Relaxed surfaces of ZnGeSb2 (I-42d)

Miller indices refer to the conventional cell with roughly a = 6.2 Å, c = 12.3 Å. A slab's termination, or an adsorbate's site, needn't be the most stable one. Unless it was free, the lattice is the bulk crystal's, which may come from another functional.

A (114) slab (10 Ge, 20 Sb and 10 Zn atoms), relaxed in r2SCAN+rVV10 with the first 16 atoms held:
40
Lattice="8.6107 0 0 4.3054 10.5249 0 0 0 25.4432" pbc="T T F"
Ge 2.153 3.501 10.865
Zn 6.458 3.501 10.865
Sb 6.478 6.117 10.876
Sb 10.744 6.148 10.854
Ge 4.305 7.003 12.103
Zn 8.611 7.003 12.103
Sb 4.325 9.65 12.091
Sb 8.591 9.618 12.114
Sb 6.439 2.626 13.329
Zn 6.458 10.504 13.341
Ge 10.763 10.504 13.341
Sb 2.172 2.594 13.352
Zn 4.305 3.48 14.578
Ge 8.611 3.48 14.578
Sb 4.286 6.095 14.59
Sb 8.63 6.127 14.567
Sb 4.557 6.65 6.782
Sb 8.759 6.704 6.969
Zn 3.746 4.415 7.718
Ge 9.856 4.528 7.699
Sb 7.046 9.733 7.999
Ge 6.566 7.139 8.416
Zn 11.111 7.08 8.391
Zn 0.726 0.462 9.008
Sb 11.443 9.583 9.317
Sb 8.625 2.93 9.441
Sb 4.364 2.671 9.6
Ge 4.626 0.012 9.68
Zn 10.78 6.954 15.849
Sb 6.551 9.574 15.778
Ge 6.415 6.927 15.86
Sb 10.722 9.602 15.857
Zn 0.06 0.142 16.564
Sb 4.512 2.277 16.961
Sb 8.716 2.713 17.149
Ge 8.606 10.157 17.431
Ge 2.515 3.735 17.656
Zn 6.421 3.883 17.753
Sb 2.929 6.169 18.324
Sb 5.819 6.297 18.4
